Relaxed point defects in InSiSe3 (R-3)

Each is one defect in a periodic cell, named by the atoms that it adds and removes. Nearby atoms may have rearranged, and its site needn't be the most stable one. Unless it was free, the lattice is the bulk crystal's, which may come from another functional.

Se in place of one Si atom (In10Se31Si9, charge -5, atomic moments summing to 0.7 μB), loosely relaxed in r2SCAN+rVV10:
50
Lattice="0 -7.529 -6.7794 9.7805 -5.6468 0 -3.2602 -9.4113 6.7794" pbc="T T T"
Se 8.751 -11.35 -5.399
Se 2.057 -7.525 -5.358
Se 8.751 -14.959 -5.314
Se 5.413 -9.442 -5.151
Se 5.578 -13.181 -5.044
Se 2.27 -11.267 -4.925
Se -0.219 -7.303 -3.576
Se 7.556 -9.599 -1.956
Se 7.622 -16.884 -1.772
Se 4.317 -7.517 -1.783
Se 4.363 -14.983 -1.742
Se 1.082 -13.199 -1.75
Se 4.297 -11.318 -1.706
Se 1.173 -9.464 -1.741
Se 1.167 -5.455 -1.701
Se 7.454 -13.365 -1.637
Si 3.248 -16.894 -1.267
Si 6.488 -11.375 -1.104
Si 0.011 -11.296 -1.086
Si 3.32 -5.592 -1.056
In 6.517 -18.881 -0.254
In 6.639 -7.584 -0.191
In -0.085 -15.12 -0.143
In 3.24 -13.19 0.049
In 0.053 -3.696 0.019
In 3.235 -9.39 0.079
In 0.005 -7.487 0.115
In 6.49 -15.048 0.221
Si 3.218 -16.965 1.016
Si -0.034 -11.344 1.19
Si 6.508 -11.296 1.182
Si 3.38 -5.608 1.22
Se 5.39 -16.997 1.722
Se 2.129 -15.085 1.72
Se -1.112 -13.24 1.737
Se 5.455 -9.337 1.699
Se 2.155 -11.346 1.836
Se 5.343 -13.125 1.92
Se -1.091 -9.492 1.931
Se 2.286 -7.493 1.882
Se -1.145 -5.591 1.913
Se 4.351 -11.149 4.712
Se 1.099 -9.385 4.826
Se 4.55 -15.176 5.01
Se 1.136 -13.146 4.973
Se -2.243 -7.702 5.019
Se -2.243 -11.179 5.098
Si 6.562 -15.086 6.508
In 3.367 -13.236 6.538
In -0.041 -11.252 6.666
